Relaxed structures: R-3m RbHoSe2(10-11) on Fd-3m Si(100)

4 cells of RbHoSe2(10-11) on 9 of Si(100), with [01-1-1] along [01-3]; the film is strained by +4.6% and −5.0% in the plane and +0.1% along its normal. The learned potential PET-MAD placed the film on the substrate, for up to three pairs of terminations. DFT then relaxed up to 6 Å on each side of the interface, with the rest of the substrate held and the rest of the film rigid, and the same atoms of each slab alone.

The interface (18 H, 24 Ho, 24 Rb, 48 Se and 153 Si atoms), relaxed in r2SCAN+rVV10:
267
Lattice="3.8403 7.6806 0 -15.3612 3.8403 0 0 0 60.48" pbc="T T F"
H -5.758 1.659 7.339
H -1.917 1.659 7.339
H -13.438 5.5 7.339
H -9.598 5.5 7.339
H -5.758 5.5 7.339
H -1.917 5.5 7.339
H 1.923 5.5 7.339
H -9.598 9.34 7.339
H -5.758 9.34 7.339
H -13.447 3.691 8.489
H -9.606 3.691 8.489
H -5.766 3.69 8.489
H -1.926 3.691 8.489
H -13.447 7.531 8.489
H -9.606 7.531 8.489
H -5.766 7.531 8.489
H -1.926 7.531 8.489
H 1.915 7.531 8.489
Si -5.761 2.223 8.713
Si -1.92 2.223 8.713
Si -13.441 6.063 8.713
Si -9.601 6.063 8.713
Si -5.761 6.063 8.713
Si -1.92 6.063 8.713
Si 1.92 6.063 8.713
Si -9.601 9.904 8.713
Si -5.761 9.904 8.713
Si -3.842 1.895 10.004
Si -0.001 1.895 10.004
Si -11.522 5.736 10.004
Si -7.682 5.736 10.004
Si -3.842 5.736 10.004
Si -0.001 5.736 10.004
Si -11.522 9.576 10.004
Si -7.682 9.576 10.004
Si -3.842 9.576 10.004
Si -11.521 3.818 11.36
Si -7.68 3.818 11.36
Si -3.84 3.818 11.36
Si 0 3.818 11.36
Si -11.521 7.658 11.36
Si -7.68 7.658 11.36
Si -3.84 7.658 11.36
Si 0 7.658 11.36
Si -11.521 11.498 11.36
Si -13.441 3.842 12.716
Si -9.601 3.842 12.716
Si -5.761 3.842 12.716
Si -1.921 3.842 12.716
Si 1.92 3.842 12.716
Si -9.601 7.683 12.716
Si -5.761 7.683 12.716
Si -1.921 7.683 12.716
Si 1.92 7.683 12.716
Si -5.76 1.92 14.071
Si -1.92 1.92 14.071
Si -13.441 5.76 14.071
Si -9.601 5.76 14.071
Si -5.76 5.76 14.071
Si -1.92 5.76 14.071
Si 1.92 5.76 14.071
Si -9.601 9.601 14.071
Si -5.76 9.601 14.071
Si -7.681 1.92 15.429
Si -3.84 1.92 15.429
Si 0 1.92 15.429
Si -11.521 5.76 15.429
Si -7.681 5.76 15.429
Si -3.84 5.76 15.429
Si 0 5.76 15.429
Si -11.521 9.601 15.429
Si -7.681 9.601 15.429
Si 0 0 16.786
Si -11.521 3.84 16.786
Si -7.681 3.84 16.786
Si -3.84 3.84 16.786
Si 0 3.84 16.786
Si -11.521 7.681 16.786
Si -7.681 7.681 16.786
Si -3.84 7.681 16.786
Si 0 7.681 16.786
Si -13.441 3.84 18.144
Si -9.601 3.84 18.144
Si -5.76 3.84 18.144
Si -1.92 3.84 18.144
Si 1.92 3.84 18.144
Si -9.601 7.681 18.144
Si -5.76 7.681 18.144
Si -1.92 7.681 18.144
Si 1.92 7.681 18.144
Si -5.76 1.92 19.502
Si -1.92 1.92 19.502
Si -13.441 5.76 19.502
Si -9.601 5.76 19.502
Si -5.76 5.76 19.502
Si -1.92 5.76 19.502
Si 1.92 5.76 19.502
Si -9.601 9.601 19.502
Si -5.76 9.601 19.502
Si -7.681 1.92 20.86
Si -3.84 1.92 20.86
Si 0 1.92 20.86
Si -11.521 5.76 20.86
Si -7.681 5.76 20.86
Si -3.84 5.76 20.86
Si 0 5.76 20.86
Si -11.521 9.601 20.86
Si -7.681 9.601 20.86
Si 0 0 22.217
Si -11.521 3.84 22.217
Si -7.681 3.84 22.217
Si -3.84 3.84 22.217
Si 0 3.84 22.217
Si -11.521 7.681 22.217
Si -7.681 7.681 22.217
Si -3.84 7.681 22.217
Si 0 7.681 22.217
Si -13.441 3.84 23.575
Si -9.601 3.84 23.575
Si -5.76 3.84 23.575
Si -1.92 3.84 23.575
Si 1.92 3.84 23.575
Si -9.601 7.681 23.575
Si -5.76 7.681 23.575
Si -1.92 7.681 23.575
Si 1.92 7.681 23.575
Si -5.76 1.92 24.933
Si -1.92 1.92 24.933
Si -13.441 5.76 24.933
Si -9.601 5.76 24.933
Si -5.76 5.76 24.933
Si -1.92 5.76 24.933
Si 1.92 5.76 24.933
Si -9.601 9.601 24.933
Si -5.76 9.601 24.933
Si -3.851 1.848 26.241
Si -7.679 5.691 26.246
Si -7.69 1.957 26.278
Si 0.001 5.684 26.313
Si -11.523 5.794 26.312
Si -3.838 5.804 26.252
Si -7.691 9.572 26.295
Si -11.506 9.713 26.327
Si 0.016 1.929 26.372
Si -3.85 3.819 27.459
Si -7.718 7.574 27.586
Si -0.06 7.612 27.609
Si -3.809 7.736 27.616
Si -11.508 7.782 27.62
Si -11.582 3.82 27.67
Si -7.685 3.844 27.691
Si 0.027 3.819 27.805
Si -15.321 3.915 27.858
Si -5.679 3.737 28.889
Si -5.76 7.534 28.9
Si -2.095 3.902 28.981
Si -9.617 3.967 29.043
Si -9.611 7.586 28.969
Si -1.949 7.614 29.03
Si 1.797 7.724 29.034
Si -13.284 7.758 29.132
Si -13.319 3.971 29.302
Si -6.588 9.582 29.652
Si -2.933 1.965 30.137
Si -4.962 5.597 30.11
Si -8.891 9.47 30.196
Si -5.313 1.904 30.291
Si -2.523 5.733 30.409
Si -10.088 5.8 30.464
Si 1.608 5.909 30.471
Si -12.53 5.922 30.574
Rb -0.024 3.184 31.45
Rb -4.217 8.31 31.759
Se -11.872 10.444 31.807
Se -5.79 5.37 32.305
Se -8.756 8.583 32.383
Se -2.675 2.079 32.507
Ho -8.525 5.596 33.102
Ho -11.52 7.98 33.12
Ho -5.401 2.645 33.239
Ho 1.027 7.036 33.216
Se -8.12 2.928 34.016
Se -1.576 7.637 34.082
Se 1.297 4.437 34.224
Rb -14.268 4.7 34.231
Se -11.06 5.476 34.197
Rb -1.83 4.306 34.792
Rb -4.599 6.934 35.04
Rb -7.391 9.875 34.971
Se -10.635 9.12 35.642
Se -7.708 6.376 35.739
Se 1.913 8.131 35.713
Se -4.773 3.465 35.852
Ho -7.478 3.657 36.721
Ho 2.14 5.496 36.743
Ho -10.377 6.508 36.725
Ho -0.726 8.403 36.73
Se -10.146 3.805 37.663
Se -0.545 5.725 37.663
Se -13.026 6.685 37.663
Se -3.425 8.605 37.663
Rb -0.727 2.229 38.494
Rb -3.607 5.109 38.494
Rb -6.487 7.989 38.494
Rb -9.367 10.869 38.494
Se -3.785 1.606 39.333
Se -6.665 4.486 39.333
Se 2.936 6.406 39.333
Se -9.545 7.367 39.333
Ho -6.424 1.77 40.287
Ho -9.304 4.65 40.287
Ho 0.297 6.57 40.287
Ho -12.184 7.53 40.287
Se 0.534 3.859 41.243
Se -11.947 4.819 41.243
Se -2.346 6.739 41.243
Se -5.226 9.619 41.243
Rb -2.528 3.243 42.074
Rb -15.008 4.203 42.074
Rb -5.408 6.123 42.074
Rb -8.288 9.003 42.074
Se -5.585 2.62 42.913
Se -8.466 5.5 42.913
Se 1.135 7.42 42.913
Se -11.346 8.38 42.913
Ho -8.225 2.784 43.867
Ho 1.376 4.704 43.867
Ho -11.105 5.664 43.867
Ho -1.504 7.584 43.867
Se -10.867 2.953 44.823
Se -1.266 4.873 44.823
Se -13.747 5.833 44.823
Se -4.146 7.753 44.823
Rb -1.448 1.376 45.654
Rb -4.328 4.257 45.654
Rb -7.208 7.137 45.654
Rb -10.089 10.017 45.654
Se -7.386 3.634 46.493
Se 2.215 5.554 46.493
Se -10.266 6.514 46.493
Se -0.666 8.434 46.493
Ho -10.052 3.836 47.465
Ho -0.451 5.756 47.465
Ho -12.943 6.699 47.459
Ho -3.342 8.62 47.459
Se -0.312 2.995 48.297
Se -12.791 3.934 48.298
Se -3.19 5.854 48.298
Se -6.072 8.756 48.297
Rb -3.401 2.358 49.374
Rb -9.162 8.119 49.374
Rb -6.229 5.093 49.485
Rb 3.372 7.013 49.485
Se -6.509 1.698 50.162
Se -9.391 4.655 50.219
Se 0.209 6.575 50.219
Se -12.269 7.459 50.162
Ho 0.339 3.716 50.885
Ho -12.192 4.652 50.899
Ho -2.591 6.572 50.899
Ho -5.421 9.476 50.885
Se -2.146 4.103 52.056
Se -14.668 5.077 52.056
Se -5.067 6.997 52.056
Se -7.906 9.863 52.056
Rb -2.412 0.968 53.088
Rb -8.172 6.728 53.088

The strained slab of R-3m RbHoSe2(10-11) alone (24 Ho, 24 Rb and 48 Se atoms), relaxed in r2SCAN+rVV10:
96
Lattice="3.8403 7.6806 0 -15.3612 3.8403 0 0 0 35.84" pbc="T T F"
Rb 0.176 2.597 6.951
Rb -5.573 8.375 6.981
Se -2.939 2.306 7.977
Se -5.824 5.224 8.008
Se -8.697 8.07 7.982
Se -11.587 10.981 8.005
Ho -5.384 2.766 9.166
Ho -8.303 5.623 9.173
Ho 1.297 7.54 9.173
Ho -11.145 8.525 9.166
Se -8.174 2.779 9.806
Se 1.426 4.698 9.806
Se -11.048 5.738 9.875
Se -1.449 7.659 9.875
Rb -1.754 4.277 10.498
Rb -7.514 10.036 10.508
Rb -14.168 5.085 10.644
Rb -4.566 7.005 10.645
Se -1.9 0.566 11.731
Se -4.783 3.469 11.733
Se -7.66 6.327 11.732
Se -10.545 9.23 11.733
Ho -7.515 3.58 12.567
Ho 2.085 5.5 12.566
Ho -10.384 6.474 12.567
Ho -0.783 8.394 12.567
Se -10.181 3.787 13.51
Se -0.58 5.707 13.51
Se -13.061 6.667 13.51
Se -3.46 8.587 13.51
Rb -0.762 2.211 14.341
Rb -3.642 5.091 14.341
Rb -6.522 7.971 14.341
Rb -9.402 10.851 14.341
Se -3.82 1.588 15.18
Se -6.7 4.468 15.18
Se 2.901 6.388 15.18
Se -9.58 7.348 15.18
Ho -6.459 1.752 16.134
Ho -9.339 4.632 16.134
Ho 0.262 6.552 16.134
Ho -12.219 7.512 16.134
Se 0.5 3.841 17.09
Se -11.981 4.801 17.09
Se -2.381 6.721 17.09
Se -5.261 9.601 17.09
Rb -2.562 3.225 17.921
Rb -15.043 4.185 17.921
Rb -5.443 6.105 17.921
Rb -8.323 8.985 17.921
Se -5.62 2.602 18.76
Se -8.501 5.482 18.76
Se 1.1 7.402 18.76
Se -11.381 8.362 18.76
Ho -8.259 2.766 19.715
Ho 1.341 4.686 19.715
Ho -11.14 5.646 19.715
Ho -1.539 7.566 19.715
Se -10.902 2.935 20.671
Se -1.301 4.855 20.671
Se -13.782 5.815 20.671
Se -4.181 7.735 20.671
Rb -1.483 1.358 21.502
Rb -4.363 4.239 21.502
Rb -7.243 7.119 21.502
Rb -10.124 9.999 21.502
Se -7.421 3.616 22.34
Se 2.18 5.536 22.34
Se -10.301 6.496 22.34
Se -0.701 8.416 22.34
Ho -10.087 3.818 23.312
Ho -0.486 5.738 23.312
Ho -12.978 6.681 23.307
Ho -3.377 8.601 23.307
Se -0.347 2.977 24.144
Se -12.826 3.916 24.145
Se -3.225 5.836 24.145
Se -6.107 8.738 24.144
Rb -3.436 2.34 25.221
Rb -9.197 8.101 25.221
Rb -6.264 5.075 25.332
Rb 3.337 6.995 25.332
Se -6.544 1.68 26.009
Se -12.304 7.441 26.009
Se -9.426 4.637 26.067
Se 0.174 6.557 26.067
Ho 0.304 3.698 26.732
Ho -12.227 4.634 26.746
Ho -2.626 6.554 26.746
Ho -5.456 9.458 26.732
Se -2.18 4.085 27.904
Se -14.703 5.059 27.903
Se -5.102 6.979 27.903
Se -7.941 9.845 27.904
Rb -2.447 0.95 28.936
Rb -8.207 6.71 28.936
